Relaxed point defects in InBr (Cmcm)

Each is one defect in a periodic cell, named by the atoms that it adds and removes. Nearby atoms may have rearranged, and its site needn't be the most stable one. Unless it was free, the lattice is the bulk crystal's, which may come from another functional.

One interstitial H atom (Br24HIn24, charge +1), loosely relaxed in HSE06:
49
Lattice="0 -12.4255 0 -6.8634 -6.2128 9.1577 -6.8634 -6.2128 -9.1577" pbc="T T T"
In -7.384 -16.835 -8.015
Br -6.762 -14.337 -8.017
H -6.398 -5.811 -8.022
Br -9 -16.793 -5.962
Br -6.838 -10.618 -5.701
In -6.636 -7.56 -5.723
Br -4.622 -4.261 -5.681
In -9.015 -13.545 -5.542
Br -9.078 -20.546 -3.468
In -4.848 -11.168 -3.479
Br -6.838 -14.299 -3.417
In -6.899 -17.307 -3.342
In -9.318 -11.044 -3.32
Br -4.442 -8.189 -3.33
In -2.154 -7.334 -1.328
In -11.108 -19.921 -1.184
Br -9.164 -16.772 -1.154
Br -11.482 -10.471 -1.199
Br -6.951 -10.539 -1.155
In -8.976 -13.773 -1.136
In -4.364 -13.755 -1.126
In -6.631 -7.541 -1.084
Br -4.59 -4.326 -1.141
Br -2.14 -10.581 -0.909
Br -9.078 -20.561 1.143
In -11.505 -17.327 1.141
In -7.044 -17.308 1.143
Br -11.381 -14.382 1.141
Br -6.832 -14.311 1.144
Br -2.17 -14.324 1.142
In -4.962 -11.151 1.143
In -9.452 -11.144 1.141
Br -4.524 -8.147 1.144
In -2.453 -4.861 1.142
Br -9.168 -16.77 3.44
In -8.975 -13.77 3.42
In -4.361 -13.757 3.408
Br -6.954 -10.536 3.442
In -6.629 -7.535 3.372
Br -4.587 -4.327 3.428
In -11.114 -19.927 3.469
In -6.898 -17.304 5.631
In -9.323 -11.044 5.605
Br -4.438 -8.193 5.615
Br -6.84 -14.297 5.701
Br -9.083 -20.545 5.751
In -4.855 -11.172 5.76
Br -6.841 -10.619 7.984
In -6.634 -7.561 8.005

One interstitial H atom (Br24HIn24, atomic moments summing to 0.7 μB), relaxed in HSE06:
49
Lattice="0 -12.4255 0 -6.8634 -6.2128 9.1577 -6.8634 -6.2128 -9.1577" pbc="T T T"
H -6.77 -6.19 -8.062
In -6.992 -16.775 -7.996
Br -6.809 -13.871 -8.028
Br -9.016 -16.793 -5.887
In -6.659 -7.448 -5.928
Br -4.669 -4.317 -5.811
In -4.307 -13.702 -5.702
Br -6.867 -10.549 -5.717
In -8.992 -13.692 -5.628
In -4.794 -11.099 -3.481
Br -9.105 -20.543 -3.442
In -6.99 -17.365 -3.416
Br -6.795 -14.327 -3.449
In -9.322 -11.06 -3.412
Br -4.47 -8.158 -3.389
In -11.176 -19.917 -1.17
Br -9.125 -16.772 -1.185
In -8.945 -13.774 -1.168
In -4.366 -13.754 -1.164
Br -6.889 -10.547 -1.162
In -2.127 -7.483 -1.243
Br -4.61 -4.324 -1.176
Br -11.538 -10.525 -1.059
In -6.62 -7.554 -1.139
Br -2.136 -10.575 -0.973
Br -9.08 -20.56 1.142
In -11.632 -17.368 1.139
In -7.035 -17.319 1.147
Br -11.297 -14.406 1.143
Br -2.263 -14.389 1.144
Br -6.818 -14.323 1.142
In -9.325 -11.135 1.14
In -4.766 -11.139 1.143
Br -4.52 -8.142 1.144
In -2.431 -4.929 1.138
In -8.943 -13.771 3.45
In -4.37 -13.756 3.449
Br -6.888 -10.548 3.448
In -6.616 -7.554 3.432
Br -9.128 -16.769 3.47
Br -4.611 -4.324 3.461
Br -9.112 -20.541 5.72
In -6.994 -17.368 5.706
Br -6.796 -14.325 5.734
In -9.315 -11.057 5.702
Br -4.454 -8.165 5.66
In -4.799 -11.1 5.771
Br -6.872 -10.547 8.005
In -6.655 -7.42 8.224

One interstitial H atom (Br24HIn24, charge -1), relaxed in HSE06:
49
Lattice="0 -12.4255 0 -6.8634 -6.2128 9.1577 -6.8634 -6.2128 -9.1577" pbc="T T T"
Br -6.82 -14.333 -8.117
In -6.936 -17.27 -7.966
In -6.857 -7.57 -5.863
Br -9.133 -16.689 -5.781
In -8.933 -13.717 -5.79
In -4.425 -13.737 -5.782
Br -6.909 -10.573 -5.751
Br -4.625 -4.351 -5.67
Br -9.07 -20.554 -3.435
In -7.01 -17.345 -3.434
Br -6.854 -14.301 -3.435
In -9.429 -11.146 -3.435
In -4.89 -11.098 -3.434
Br -4.88 -8.066 -3.433
In -2.199 -7.855 -1.635
Br -4.623 -4.35 -1.201
In -11.16 -19.992 -1.091
Br -9.133 -16.689 -1.088
In -8.934 -13.718 -1.082
In -4.426 -13.736 -1.086
Br -6.91 -10.572 -1.119
Br -11.364 -10.572 -1.043
In -6.853 -7.568 -1.003
Br -2.483 -10.716 -0.845
In -11.686 -17.287 1.021
In -2.459 -5.073 0.952
Br -2.176 -2.027 0.978
In -6.933 -17.273 1.097
Br -11.47 -14.275 1.117
Br -6.818 -14.335 1.244
Br -4.609 -8.065 1.173
In -9.323 -11.29 1.336
In -4.823 -11.076 1.265
Br -9.038 -8.242 1.312
Br -9.338 -16.937 3.134
Br -4.501 -4.352 3.332
In -4.3 -13.776 3.382
In -6.676 -7.337 3.51
Br -6.886 -10.46 3.605
In -9.073 -14.074 3.912
Br -9.219 -20.448 5.722
In -7.544 -16.985 5.728
H -8.821 -15.343 5.718
Br -6.223 -14.141 5.724
In -9.171 -11.02 5.722
In -4.661 -11.036 5.724
Br -4.477 -7.987 5.724
Br -6.889 -10.459 7.841
In -6.676 -7.334 7.936
